Relaxed structures from a DFT study of interstitial Cr in In3AlAs4 (P-43m)

They can include metastable forms and reference structures, such as a clean host or a free molecule. Learned potentials proposed many of the starting structures, and made any amorphous part.

A periodic cell (Al12As48CrIn36, charge +1, atomic moments summing to 3.9 μB), relaxed in r2SCAN+rVV10:
97
Lattice="5.9727 11.9455 5.9727 5.9727 5.9727 -11.9455 -5.9727 11.9455 -5.9727" pbc="T T T"
As 1.393 19.38 -16.459
In 2.988 17.921 -14.854
As 4.53 13.358 -13.358
As 1.414 16.477 -13.356
As 4.559 19.362 -13.356
As 4.54 25.319 -13.361
Al 5.974 11.948 -11.932
In 2.99 14.932 -11.935
Al 0.001 17.93 -11.943
Al 5.974 17.916 -11.933
In 2.987 20.906 -11.93
As 4.538 10.519 -10.521
As 1.43 13.365 -10.52
As 7.401 13.38 -10.515
As -1.442 16.505 -10.533
As 4.543 16.49 -10.514
As 1.427 19.347 -10.512
As 4.546 22.464 -10.512
As 7.385 25.305 -10.501
In 0.009 8.96 -8.961
In 2.99 11.952 -8.955
In 8.954 11.956 -8.955
In 5.971 14.934 -8.956
In 0.042 14.988 -9.015
In 2.99 17.923 -8.958
In 8.951 17.919 -8.956
In 5.973 20.904 -8.959
In 2.985 23.893 -8.96
In 8.957 23.879 -8.957
In 5.964 26.879 -8.957
In 5.931 9.016 -8.901
As 4.535 7.398 -7.398
As 1.436 10.515 -7.405
As 7.414 10.532 -7.381
As -1.392 13.406 -7.43
As 4.549 13.372 -7.401
As 1.435 16.491 -7.396
As 7.397 16.491 -7.4
As 4.548 19.346 -7.404
As 1.427 22.463 -7.404
As 7.4 22.459 -7.399
As 4.542 25.319 -7.401
In 2.99 8.965 -5.967
Cr -2.986 11.938 -5.974
Al 0.04 11.946 -5.969
Al 5.973 11.955 -5.962
In 2.994 14.928 -5.975
In 8.951 14.937 -5.971
In -2.986 15.01 -5.973
Al 0 17.92 -5.984
Al 5.97 17.917 -5.974
Al 11.908 17.919 -5.974
In 2.988 20.904 -5.988
In 8.953 20.901 -5.972
Al 5.974 23.893 -5.982
As 1.43 7.4 -4.552
As 1.444 19.333 -4.561
As 4.559 22.45 -4.56
As -1.391 10.486 -4.51
As 4.548 10.519 -4.546
As 1.436 13.381 -4.539
As 7.402 13.379 -4.539
As -1.415 16.509 -4.53
As 4.548 16.486 -4.548
As 10.512 16.489 -4.54
As 7.398 19.345 -4.547
In 2.986 23.894 -3.064
In 2.99 5.984 -2.987
In 5.972 8.961 -2.987
In 2.994 11.946 -2.99
In 0.006 14.934 -2.985
In 5.972 14.933 -2.985
In 2.989 17.905 -2.991
In 8.952 17.921 -2.99
In -0.045 20.848 -3.044
In 0.045 8.904 -2.926
As 1.392 22.431 -1.462
As 1.414 4.564 -1.441
As 4.543 7.406 -1.428
As 1.433 10.53 -1.423
As 4.543 13.375 -1.431
As 1.43 16.49 -1.427
As 7.4 16.493 -1.431
As 4.561 19.332 -1.445
In 2.986 8.962 0.001
Al 5.97 11.943 -0.011
In 2.987 14.929 0
In 8.958 14.934 -0.013
Al -0.002 17.908 -0.001
Al 5.976 17.909 0.002
In 2.988 20.826 0
As 4.54 10.529 1.425
As 1.428 13.375 1.429
As 7.385 13.389 1.412
As 4.544 16.49 1.428
In 5.967 14.934 2.986
As 4.537 13.38 4.539

A periodic cell (Al6As24CrIn18, charge +2, atomic moments summing to 3.3 μB), relaxed in r2SCAN+rVV10:
49
Lattice="-5.9727 -5.9727 5.9727 -5.9727 5.9727 5.9727 -5.9727 0 -11.9455" pbc="T T T"
As -7.406 -1.416 -10.506
As -7.431 1.403 -7.377
In -8.954 -3.001 -6.092
Al -5.959 0.011 -5.973
In -8.98 2.994 -5.991
As -10.538 1.453 -4.563
As -10.49 -4.523 -4.513
As -7.423 -1.444 -4.519
As -4.553 1.401 -4.505
In -12.075 -2.997 -2.987
Cr -8.959 -3.013 -2.983
In -2.954 -0.001 -2.964
In -8.956 0.134 -2.99
In -11.958 2.993 -3.001
As -10.491 -1.439 -1.456
As -13.364 1.401 -1.472
As -4.515 -1.415 -1.41
As -7.377 1.453 -1.413
As -10.541 4.51 -1.402
Al -11.959 0.013 0.001
Al -5.966 0.001 0.005
In -8.937 2.993 0.011
In -8.96 -3.005 0.115
As -13.349 -1.465 1.4
As -7.388 -1.417 1.442
As -10.483 1.404 1.404
As -4.553 1.438 1.433
As -7.4 4.562 1.429
In -11.929 -2.979 2.999
In -5.972 -2.993 2.985
In -14.932 -0.15 2.985
In -8.943 0.004 2.999
In -3.001 0.004 2.973
In -11.812 2.979 2.984
In -5.971 2.996 2.984
As -10.509 -1.416 4.533
As -4.557 -1.416 4.529
As -13.395 1.449 4.509
As -7.388 1.438 4.538
As -7.392 -4.52 4.561
In -8.98 -2.992 5.972
Al -11.919 -0.02 5.984
Al -5.979 0 5.968
In -8.935 2.982 5.969
Al -5.998 5.954 5.961
As -7.428 -1.417 7.383
As -10.525 1.454 7.382
In -8.991 -0.003 8.933
As -10.519 -1.409 10.515

A periodic cell (Al6As24CrIn18, charge +2, atomic moments summing to 3.4 μB), relaxed in r2SCAN+rVV10:
49
Lattice="-5.9727 -5.9727 5.9727 -5.9727 5.9727 5.9727 -5.9727 0 -11.9455" pbc="T T T"
Al -5.988 0.001 -11.902
In -8.944 -0.075 -8.927
As -10.492 -1.472 -7.37
As -7.423 1.408 -7.389
In -8.964 -3.014 -5.919
Al -6.023 0.008 -5.911
In -8.925 2.918 -5.883
As -10.534 -4.553 -4.502
As -13.372 -1.44 -4.54
As -7.434 -1.435 -4.476
As -10.543 1.393 -4.514
As -4.548 1.396 -4.478
In -11.967 -3.004 -2.962
In -2.969 -0.07 -2.986
In -14.894 0.021 -2.986
In -11.994 2.946 -2.993
In -6.064 -3.044 -2.939
In -9.029 -0.055 -2.916
In -6.003 2.909 -2.9
As -4.497 -1.546 -1.476
As -10.632 4.599 -1.471
As -10.574 -1.467 -1.376
As -13.377 1.421 -1.379
As -16.353 -1.353 -1.289
As -7.449 1.374 -1.279
Al -5.837 -0.134 -0.068
In -9.21 3.038 -0.054
In -9.007 -2.977 0.048
Al -12 -0.06 0.042
As -13.38 -1.479 1.529
As -7.406 -1.361 1.461
As -10.583 1.382 1.483
As -4.529 1.381 1.465
Cr -7.364 1.461 1.508
As -7.409 4.345 1.473
In -5.946 -2.975 3.009
In -14.942 0.005 3.016
In -9.163 -0.137 3.113
In -5.737 3.092 3.167
As -7.376 1.39 4.43
As -7.384 -4.586 4.513
As -13.419 1.388 4.643
As -10.576 -1.556 4.681
Al -5.962 -0.045 5.95
In -8.896 -3.067 6.013
Al -11.991 -0.072 6.041
In -8.948 2.892 5.959
As -10.543 1.388 7.417
As -7.426 4.493 7.377

A periodic cell (Al6As24CrIn18, charge +2, atomic moments summing to 3.4 μB), relaxed in r2SCAN+rVV10:
49
Lattice="-5.9727 -5.9727 5.9727 -5.9727 5.9727 5.9727 -5.9727 0 -11.9455" pbc="T T T"
As -10.487 -1.411 -7.362
As -7.502 1.512 -7.431
Al -6.139 0.118 -6.024
In -8.982 -3.016 -5.939
Al -11.92 0.011 -5.936
In -8.983 3.044 -5.911
As -10.509 -4.546 -4.452
As -13.353 -1.408 -4.518
As -7.425 -1.442 -4.493
As -4.553 1.343 -4.495
As -10.519 1.461 -4.493
As -13.358 4.544 -4.528
Cr -4.63 -1.483 -4.404
In -14.923 0.007 -2.983
In -9.023 -0.02 -2.958
In -11.946 -2.949 -2.946
In -2.727 0.097 -2.907
In -11.995 2.959 -2.926
In -6.198 -3.163 -2.805
As -4.511 -1.448 -1.573
As -7.354 1.367 -1.492
As -16.477 -1.406 -1.417
As -13.408 1.419 -1.386
As -10.54 -1.418 -1.343
As -10.585 4.527 -1.279
In -8.769 2.923 -0.051
Al -5.928 -0.021 -0.046
In -8.993 -2.975 0.076
Al -17.873 -0.003 0.054
Al -11.955 0.066 0.054
As -7.374 -1.412 1.416
As -4.512 1.411 1.385
As -13.356 -1.405 1.487
As -10.506 1.562 1.478
As -7.301 4.523 1.451
In -11.918 -2.975 3.011
In -5.909 -2.931 2.977
In -8.904 0.05 2.978
In -2.998 -0.02 2.97
In -5.89 2.94 3.013
In -14.978 -0.063 3.056
As -10.461 -1.407 4.516
As -7.344 1.423 4.548
As -7.285 -4.445 4.629
As -13.486 1.303 4.712
In -8.902 2.986 5.928
In -8.94 -2.944 5.997
Al -11.845 -0.016 6.009
As -10.466 1.474 7.395

A periodic cell (Al6As24CrIn18, charge +3, net moment 3 μB), relaxed in HSE06:
49
Lattice="-5.9727 -5.9727 5.9727 -5.9727 5.9727 5.9727 -5.9727 0 -11.9455" pbc="T T T"
As -7.42 -1.418 -10.492
As -7.365 1.41 -7.428
In -8.923 -2.833 -5.974
Al -11.906 0.032 -5.987
In -8.928 2.881 -5.972
Al -5.955 0.032 -5.949
As -10.486 -4.542 -4.551
As -13.319 -1.438 -4.593
As -4.513 1.474 -4.576
As -7.341 -1.4 -4.511
As -10.489 1.408 -4.511
In -11.854 3.059 -3.051
In -8.89 0.023 -2.97
In -2.998 0.035 -2.981
In -11.969 -2.918 -2.925
As -16.454 -1.355 -1.385
As -10.44 -1.419 -1.445
As -4.53 -1.393 -1.432
As -13.338 1.427 -1.409
As -7.385 1.472 -1.414
As -10.516 4.536 -1.373
In -8.901 -2.945 0.02
Cr -14.9 0.041 0.002
Al -11.773 0.034 0.006
Al -5.944 0.031 0.001
Al -0.107 0.033 0.004
In -8.896 3.021 0.039
As -13.348 -1.357 1.394
As -7.353 -1.396 1.436
As -4.497 1.469 1.415
As -10.442 1.472 1.458
As -7.367 4.621 1.452
In -6.019 2.945 2.909
In -5.957 -2.97 2.98
In -8.88 0.035 2.985
In -2.995 0.026 2.978
In -11.893 3.002 2.995
In -11.83 -3.027 3.063
In -14.895 0.004 3.139
As -7.407 -4.501 4.519
As -10.485 -1.351 4.527
As -4.543 -1.398 4.521
As -13.325 1.482 4.564
As -7.365 1.478 4.579
In -8.957 -2.954 5.934
Al -11.912 0.037 5.977
In -8.954 3.03 5.952
As -10.497 1.483 7.387
In -8.928 0.008 8.813

A periodic cell (Al6As24CrIn18, charge +2, net moment 4 μB), relaxed in HSE06:
49
Lattice="-5.9727 -5.9727 5.9727 -5.9727 5.9727 5.9727 -5.9727 0 -11.9455" pbc="T T T"
As -7.405 1.397 -7.42
In -8.955 -2.908 -5.978
Al -5.988 0.004 -5.951
In -8.954 2.908 -5.976
As -4.551 1.447 -4.557
As -10.539 -4.562 -4.526
As -7.389 -1.435 -4.522
As -10.507 1.396 -4.531
In -11.898 3.029 -3.069
In -8.929 -0.001 -2.978
In -3.019 0.002 -2.991
In -11.982 -2.949 -2.915
In -5.896 2.953 -2.906
As -10.469 -1.44 -1.431
As -4.555 -1.426 -1.44
As -13.345 1.41 -1.448
As -7.409 1.439 -1.422
As -10.554 4.506 -1.389
In -8.937 -2.982 0.025
Cr -14.925 -0.002 -0.006
Al -11.842 0.002 0.007
Al -5.973 -0.002 -0.003
Al -0.095 0.002 -0.007
In -8.948 2.979 0.016
As -13.354 -1.42 1.448
As -7.386 -1.43 1.435
As -1.476 -1.44 1.429
As -4.534 1.436 1.415
As -7.424 4.575 1.42
As -10.483 1.436 1.457
In -6.036 2.956 2.902
In -5.979 -2.996 2.98
In -8.916 0.003 2.986
In -3.015 0 2.975
In -11.932 2.977 2.987
In -14.937 -0.016 3.127
As -7.427 -4.538 4.512
As -10.488 -1.394 4.548
As -4.555 -1.433 4.521
As -13.359 1.451 4.561
As -7.387 1.451 4.551
In -8.967 -2.996 5.949
In -8.979 2.991 5.939
Al -11.943 0 5.972
Al -5.959 0.004 5.95
As -7.364 -1.47 7.36
As -10.524 1.451 7.382
In -8.942 -0.012 8.816
As -10.536 -1.421 10.495

A periodic cell (Al6As24CrIn18, charge +1, net moment 5 μB), relaxed in HSE06:
49
Lattice="-5.9727 -5.9727 5.9727 -5.9727 5.9727 5.9727 -5.9727 0 -11.9455" pbc="T T T"
As -7.394 1.408 -7.42
In -8.958 -2.921 -5.975
Al -5.969 0.003 -5.964
In -8.957 2.913 -5.976
As -10.553 -4.508 -4.506
As -7.39 -1.423 -4.53
As -10.518 1.409 -4.529
As -4.529 1.427 -4.546
In -8.946 -0.003 -2.981
In -2.987 -0.009 -2.986
In -11.905 3.047 -3.046
In -11.981 -2.924 -2.929
In -5.918 2.932 -2.928
As -13.333 1.464 -1.47
As -10.489 -1.424 -1.415
As -4.542 -1.43 -1.437
As -7.41 1.421 -1.417
As -10.517 4.533 -1.412
In -8.946 -2.989 0.012
Cr -14.929 -0.008 -0.001
Al -11.906 0.01 0.007
Al -5.97 -0.012 -0.002
Al -0.034 0.01 -0.01
In -8.955 2.979 0.007
As -7.398 -1.432 1.432
As -1.451 -1.426 1.411
As -10.503 1.437 1.445
As -4.528 1.422 1.411
As -7.409 4.551 1.422
As -13.332 -1.469 1.463
In -6.021 2.931 2.923
In -5.976 -2.985 2.981
In -8.951 -0.008 2.98
In -2.993 -0.004 2.975
In -11.936 2.988 2.986
In -14.924 0 3.053
As -7.407 -4.537 4.523
As -10.504 -1.42 4.547
As -4.55 -1.422 4.526
As -13.361 1.446 4.549
As -7.41 1.427 4.542
As -4.58 4.505 4.505
In -8.958 -2.994 5.958
Al -11.943 -0.001 5.971
Al -5.972 0.002 5.962
In -8.968 2.984 5.954
As -7.397 -1.441 7.381
As -10.524 1.446 7.392
In -8.96 0.001 8.888

A periodic cell (Al6As24CrIn18, net moment 4 μB), relaxed in HSE06:
49
Lattice="-5.9727 -5.9727 5.9727 -5.9727 5.9727 5.9727 -5.9727 0 -11.9455" pbc="T T T"
As -7.397 -1.424 -10.516
As -7.406 1.421 -7.399
In -8.963 -2.962 -6.053
Al -5.961 0.001 -5.982
In -8.97 2.986 -5.99
As -10.501 -4.547 -4.531
As -7.386 -1.438 -4.55
As -10.518 1.435 -4.547
As -4.541 1.417 -4.528
In -12.027 -2.957 -3.001
Cr -8.957 -3.012 -2.973
In -8.954 0.043 -2.982
In -2.964 0.012 -2.982
In -11.954 2.989 -2.995
As -10.533 -1.429 -1.418
As -4.519 -1.408 -1.414
As -13.375 1.418 -1.448
As -7.389 1.444 -1.424
As -10.539 4.508 -1.4
Al -11.963 0.004 0.01
Al -5.97 0.014 -0.001
In -8.942 2.99 0.016
In -8.945 -2.986 0.064
As -13.356 -1.465 1.407
As -7.391 -1.413 1.437
As -10.505 1.421 1.421
As -4.54 1.435 1.434
As -7.394 4.549 1.434
In -11.926 -2.981 2.991
In -5.973 -2.989 2.985
In -14.947 -0.145 2.973
In -8.96 0.003 2.99
In -2.979 0.004 2.98
In -11.866 2.991 3.007
In -5.972 2.98 2.985
As -10.515 -1.423 4.543
As -4.56 -1.403 4.529
As -13.387 1.392 4.518
As -7.403 1.437 4.539
As -7.39 -4.528 4.551
In -8.973 -3 5.962
Al -11.94 -0.002 5.978
Al -5.974 0.017 5.976
In -8.947 2.98 5.974
Al -5.971 5.967 5.972
As -7.431 -1.408 7.377
As -10.525 1.449 7.395
In -8.978 0.008 8.949
As -10.518 -1.425 10.512

A periodic cell (Al6As24CrIn18, charge +4, net moment 2 μB), relaxed in HSE06:
49
Lattice="-5.9727 -5.9727 5.9727 -5.9727 5.9727 5.9727 -5.9727 0 -11.9455" pbc="T T T"
As -7.344 1.401 -7.453
In -8.927 -2.772 -5.971
Al -11.906 0.042 -5.999
In -8.925 2.832 -5.971
Al -5.951 0.042 -5.938
As -10.442 -4.566 -4.579
As -7.338 -1.386 -4.497
As -10.51 1.403 -4.489
In -11.843 3.128 -3.087
In -8.887 0.036 -2.959
In -3.005 0.027 -2.98
In -11.98 -2.847 -2.884
In -5.834 2.929 -2.875
As -16.412 -1.36 -1.377
As -10.411 -1.41 -1.418
As -4.535 -1.397 -1.438
As -13.383 1.41 -1.383
As -7.385 1.47 -1.405
As -10.524 4.519 -1.343
In -8.882 -2.955 0.035
Cr -14.903 0.033 -0.001
Al -11.774 0.037 0.013
Al -5.943 0.023 0.001
Al -0.11 0.038 -0.003
In -8.896 3 0.05
As -10.483 -4.488 1.402
As -13.394 -1.358 1.386
As -7.347 -1.399 1.442
As -1.472 -1.413 1.426
As -4.495 1.468 1.406
As -7.38 4.622 1.45
As -10.447 1.465 1.472
In -6.042 2.928 2.876
In -5.956 -2.972 2.981
In -8.873 0.026 2.985
In -2.998 0.036 2.963
In -11.895 3 2.993
In -14.918 0.009 3.181
As -7.403 -4.506 4.504
As -10.474 -1.35 4.529
As -4.545 -1.385 4.505
As -13.315 1.475 4.566
As -7.369 1.487 4.575
In -8.957 -2.973 5.925
In -8.971 3.018 5.937
Al -11.913 0.021 5.977
As -7.335 -1.453 7.323
As -10.507 1.475 7.385
In -8.906 0.013 8.773

A periodic cell (Al6As24CrIn18, charge -2, net moment 4 μB), relaxed in HSE06:
49
Lattice="-5.9727 -5.9727 5.9727 -5.9727 5.9727 5.9727 -5.9727 0 -11.9455" pbc="T T T"
As -7.356 1.522 -7.49
In -8.962 -2.713 -6.015
Al -5.906 0.186 -5.999
In -8.912 2.936 -5.952
As -7.32 -1.143 -4.588
As -10.525 1.488 -4.501
As -10.662 -4.762 -4.385
In -11.874 -2.91 -3.057
In -8.898 0.103 -2.969
In -11.931 3.113 -3
In -3.126 -0.08 -2.854
In -14.864 -0.003 -2.92
As -4.846 -1.597 -1.616
As -13.04 1.254 -1.569
As -10.306 -1.544 -1.485
As -16.458 -1.421 -1.361
As -7.354 1.486 -1.378
As -10.503 4.539 -1.337
Al -11.677 -0.098 -0.055
In -8.775 -3.025 0.034
Al -5.871 -0.026 -0.036
Al -0.084 -0.065 0.066
In -8.925 2.984 0.078
Cr -14.445 0.766 0.444
As -1.569 -1.488 1.417
As -13.315 -1.434 1.4
As -4.548 1.478 1.444
As -10.419 -4.464 1.455
As -7.326 -1.389 1.47
As -10.394 1.361 1.454
As -7.433 4.56 1.545
In -12.773 2.315 2.155
In -11.892 -2.966 3.022
In -5.966 -2.984 3.034
In -2.985 0.059 2.982
In -5.969 3.007 3.046
In -8.888 -0.008 3.06
In -14.841 0.005 3.205
As -7.408 -4.59 4.542
As -4.646 -1.266 4.52
As -10.479 -1.413 4.605
As -7.464 1.533 4.616
As -13.167 1.41 4.672
In -9.186 3.074 5.901
In -8.924 -3.015 5.969
Al -6.03 0.112 6.005
Al -11.899 -0.049 6.135
As -7.408 -1.411 7.373
As -10.47 1.424 7.503

A periodic cell (Al6As24CrIn18, charge -4, net moment 4 μB), relaxed in HSE06:
49
Lattice="-5.9727 -5.9727 5.9727 -5.9727 5.9727 5.9727 -5.9727 0 -11.9455" pbc="T T T"
As -7.365 1.428 -7.438
Al -11.924 -5.893 -5.971
In -9.091 -3.052 -6.007
Al -5.968 -0.074 -6.001
In -8.96 2.956 -6.03
As -7.452 -1.49 -4.591
As -10.522 1.436 -4.56
As -10.416 -4.692 -4.446
As -4.724 1.216 -4.291
In -11.92 -3 -3.088
In -8.924 0.039 -2.979
In -11.938 2.991 -2.96
Cr -8.739 -3.175 -2.899
In -2.894 -0.046 -2.912
As -10.492 -1.456 -1.458
As -4.56 -1.429 -1.472
As -10.469 4.602 -1.545
As -13.39 1.427 -1.424
As -7.384 1.486 -1.424
As -6.977 -3.441 -0.572
In -9.633 -4.002 -0.535
Al -11.934 -0.057 -0.039
Al -6.009 -0.042 0.037
In -9.059 2.993 -0.042
As -13.409 -1.451 1.34
As -7.561 -1.468 1.306
As -1.427 -1.418 1.411
As -10.454 1.314 1.41
As -4.537 1.462 1.41
As -7.431 4.546 1.365
In -5.994 -2.864 2.844
In -11.96 -2.882 2.976
In -8.818 -0.01 3.032
In -2.97 0.024 2.966
In -11.926 2.784 2.954
In -5.996 3.03 2.953
In -14.114 0.028 3.535
As -7.341 -4.452 4.503
As -4.571 -1.39 4.506
As -10.531 -1.334 4.542
As -7.415 1.551 4.608
Al -12.255 0.124 5.698
In -8.98 -2.94 5.907
Al -6 0.039 5.95
In -9.07 3.022 6.039
As -7.431 -1.402 7.375
As -10.589 1.369 7.381
In -8.978 0.054 8.938
As -10.521 -1.409 10.498

A periodic cell (Al6As24CrIn18, charge -3, net moment 3 μB), relaxed in HSE06:
49
Lattice="-5.9727 -5.9727 5.9727 -5.9727 5.9727 5.9727 -5.9727 0 -11.9455" pbc="T T T"
As -7.375 1.495 -7.504
Al -11.958 0.053 -5.955
Al -5.914 0.176 -6.014
In -8.934 2.938 -5.979
In -8.932 -2.736 -5.861
As -10.737 -4.733 -4.571
As -7.253 -1.135 -4.521
As -10.534 1.475 -4.508
In -11.846 -2.967 -3.068
In -14.846 -0.018 -2.96
In -8.893 0.109 -2.971
In -11.959 3.07 -2.973
In -3.172 -0.077 -2.931
As -4.831 -1.606 -1.625
As -10.372 -1.475 -1.485
As -13.219 1.332 -1.485
As -16.467 -1.414 -1.397
As -7.345 1.49 -1.378
As -10.501 4.547 -1.366
In -8.815 -2.948 0.043
Al -0.159 -0.056 -0.036
Al -11.776 -0.027 -0.005
Al -5.862 -0.029 -0.047
In -8.917 3.003 0.061
Cr -14.372 0.751 0.697
As -10.45 -4.439 1.419
As -13.307 -1.488 1.36
As -4.53 1.461 1.433
As -7.293 -1.382 1.483
As -10.35 1.37 1.459
As -7.419 4.556 1.54
In -12.717 2.297 2.245
In -5.947 -3.011 3.024
In -11.907 -2.946 3.014
In -2.968 0.012 2.959
In -5.953 2.993 3.032
In -8.848 0.001 3.058
In -14.844 0.105 3.234
As -7.485 -4.585 4.458
As -4.571 -1.354 4.533
As -10.48 -1.395 4.591
As -7.416 1.509 4.626
As -13.159 1.463 4.784
In -9.17 3.051 5.885
In -8.926 -3.005 5.953
Al -11.885 -0.035 6.145
As -7.38 -1.441 7.368
As -7.523 4.454 7.357
As -10.449 1.411 7.49

A periodic cell (Al6As24CrIn18, charge -1, net moment 3 μB), relaxed in HSE06:
49
Lattice="-5.9727 -5.9727 5.9727 -5.9727 5.9727 5.9727 -5.9727 0 -11.9455" pbc="T T T"
As -7.382 1.434 -7.447
In -9.009 -2.726 -6.06
Al -11.936 0.062 -5.958
In -8.895 2.979 -5.972
Al -5.959 0.063 -5.946
As -10.645 -4.344 -4.732
As -13.346 -1.391 -4.529
As -7.378 -1.349 -4.549
As -4.499 1.446 -4.518
As -10.483 1.469 -4.52
In -11.928 -2.945 -2.976
In -14.878 0.041 -2.964
In -8.889 0.058 -2.982
In -11.928 3.044 -3.005
In -3.124 -0.105 -2.903
As -4.8 -1.613 -1.605
As -10.402 -1.454 -1.5
As -16.435 -1.395 -1.401
As -7.361 1.445 -1.381
As -13.325 1.461 -1.403
As -10.56 4.466 -1.296
Al -5.868 -0.047 -0.05
Al -11.758 -0.053 -0.015
In -8.914 -2.947 0.066
In -8.879 3.001 0.076
Cr -14.436 0.522 0.771
As -13.145 -1.565 1.357
As -1.421 -1.409 1.381
As -10.368 1.363 1.427
As -4.531 1.48 1.402
As -7.357 -1.376 1.454
As -7.383 4.567 1.534
In -12.635 2.249 2.383
In -2.96 0.051 2.907
In -5.996 -3.003 2.969
In -5.94 2.987 3.028
In -11.846 -3.011 3.086
In -8.873 0.012 3.065
In -14.928 -0.04 3.258
As -4.606 -1.307 4.42
As -7.478 -4.551 4.472
As -10.469 -1.385 4.602
As -7.405 1.513 4.617
As -13.309 1.403 4.778
Al -6.011 -5.898 5.909
In -9.069 3.123 5.895
In -8.907 -2.963 5.98
Al -11.873 0.002 6.116
As -10.43 1.48 7.453

A periodic cell (Al6As24CrIn18, charge +3, net moment 3 μB), relaxed in DD-RSH-CAM:
49
Lattice="-5.9727 -5.9727 5.9727 -5.9727 5.9727 5.9727 -5.9727 0 -11.9455" pbc="T T T"
As -7.415 -1.413 -10.5
As -7.361 1.409 -7.424
In -8.923 -2.835 -5.974
Al -11.912 0.03 -5.985
Al -5.947 0.031 -5.951
In -8.929 2.874 -5.971
As -13.321 -1.437 -4.593
As -4.508 1.471 -4.574
As -10.507 -4.518 -4.529
As -7.339 -1.393 -4.516
As -10.493 1.406 -4.515
In -11.851 3.065 -3.058
In -8.894 0.021 -2.97
In -2.993 0.032 -2.982
In -11.973 -2.91 -2.917
In -5.856 2.934 -2.905
As -16.468 -1.368 -1.402
As -10.444 -1.413 -1.437
As -4.529 -1.393 -1.432
As -13.319 1.449 -1.432
As -7.385 1.463 -1.408
As -10.514 4.537 -1.374
In -8.904 -2.945 0.017
Al -11.782 0.039 0.003
Al -5.943 0.025 0.002
Al -0.098 0.038 0.007
Cr -14.899 0.056 0.003
In -8.904 3.017 0.034
As -13.333 -1.37 1.412
As -7.354 -1.396 1.436
As -4.495 1.46 1.409
As -7.366 4.617 1.448
As -10.449 1.467 1.459
In -6.02 2.933 2.903
In -5.956 -2.967 2.982
In -8.884 0.032 2.989
In -2.991 0.022 2.979
In -11.895 3.004 2.993
In -14.899 0.008 3.138
As -7.399 -4.505 4.519
As -10.489 -1.355 4.529
As -4.544 -1.393 4.525
As -13.321 1.481 4.564
As -7.367 1.476 4.579
In -8.95 -2.958 5.937
Al -11.913 0.036 5.976
In -8.951 3.03 5.956
As -10.503 1.483 7.385
In -8.927 0.013 8.812

A periodic cell (Al6As24CrIn18, charge +2, net moment 4 μB), relaxed in DD-RSH-CAM:
49
Lattice="-5.9727 -5.9727 5.9727 -5.9727 5.9727 5.9727 -5.9727 0 -11.9455" pbc="T T T"
As -7.4 1.391 -7.42
In -8.955 -2.898 -5.978
Al -5.985 0.005 -5.95
In -8.955 2.897 -5.976
As -4.551 1.444 -4.558
As -10.547 -4.554 -4.518
As -7.383 -1.43 -4.522
As -10.513 1.39 -4.531
In -11.896 3.033 -3.069
In -8.928 0 -2.977
In -3.018 0.001 -2.991
In -11.985 -2.943 -2.914
In -5.894 2.949 -2.906
As -13.337 1.418 -1.456
As -10.471 -1.435 -1.427
As -4.558 -1.423 -1.437
As -7.405 1.436 -1.418
As -10.556 4.507 -1.384
In -8.936 -2.982 0.027
Cr -14.925 -0.003 -0.005
Al -11.843 0.003 0.007
Al -5.973 -0.002 -0.003
Al -0.094 0.002 -0.007
In -8.948 2.978 0.016
As -7.383 -1.426 1.433
As -1.473 -1.436 1.424
As -4.537 1.433 1.411
As -7.421 4.577 1.418
As -13.344 -1.428 1.456
As -10.486 1.432 1.455
In -6.04 2.951 2.901
In -5.98 -2.996 2.979
In -8.917 0.001 2.986
In -3.015 0.001 2.973
In -11.931 2.977 2.988
In -14.937 -0.015 3.134
As -7.424 -4.542 4.515
As -10.491 -1.392 4.55
As -4.561 -1.427 4.52
As -4.572 4.545 4.514
As -7.387 1.447 4.553
As -13.354 1.451 4.565
In -8.968 -2.997 5.948
Al -5.961 0.005 5.95
In -8.979 2.992 5.938
Al -11.943 -0.001 5.972
As -7.362 -1.469 7.354
As -10.529 1.45 7.376
In -8.943 -0.012 8.809

A periodic cell (Al6As24CrIn18, charge +1, net moment 5 μB), relaxed in DD-RSH-CAM:
49
Lattice="-5.9727 -5.9727 5.9727 -5.9727 5.9727 5.9727 -5.9727 0 -11.9455" pbc="T T T"
As -7.391 1.403 -7.417
In -8.958 -2.918 -5.975
Al -5.968 0.003 -5.963
In -8.957 2.909 -5.976
As -10.558 -4.505 -4.503
As -7.387 -1.42 -4.531
As -10.522 1.404 -4.532
As -4.531 1.424 -4.549
In -8.946 -0.002 -2.98
In -2.987 -0.01 -2.986
In -11.903 3.049 -3.048
In -11.983 -2.923 -2.928
In -5.915 2.931 -2.926
As -13.327 1.467 -1.473
As -10.491 -1.42 -1.411
As -4.545 -1.427 -1.434
As -7.407 1.419 -1.413
As -10.52 4.535 -1.408
In -8.946 -2.989 0.012
Cr -14.929 -0.008 -0.001
Al -11.906 0.01 0.008
Al -5.971 -0.013 -0.002
Al -0.034 0.01 -0.01
In -8.955 2.979 0.007
As -7.395 -1.428 1.429
As -1.449 -1.423 1.408
As -10.506 1.434 1.443
As -4.532 1.419 1.408
As -7.407 4.553 1.418
As -13.326 -1.472 1.466
In -6.023 2.93 2.921
In -5.977 -2.984 2.98
In -8.951 -0.009 2.981
In -2.993 -0.003 2.974
In -11.935 2.988 2.987
In -14.924 0 3.056
As -7.405 -4.539 4.525
As -4.554 -1.418 4.527
As -7.408 1.424 4.545
As -4.586 4.502 4.502
As -10.505 -1.417 4.551
As -13.357 1.444 4.553
In -8.958 -2.995 5.958
Al -11.943 -0.002 5.971
Al -5.973 0.003 5.961
In -8.968 2.984 5.953
As -7.394 -1.439 7.376
As -10.528 1.444 7.388
In -8.96 0.001 8.884
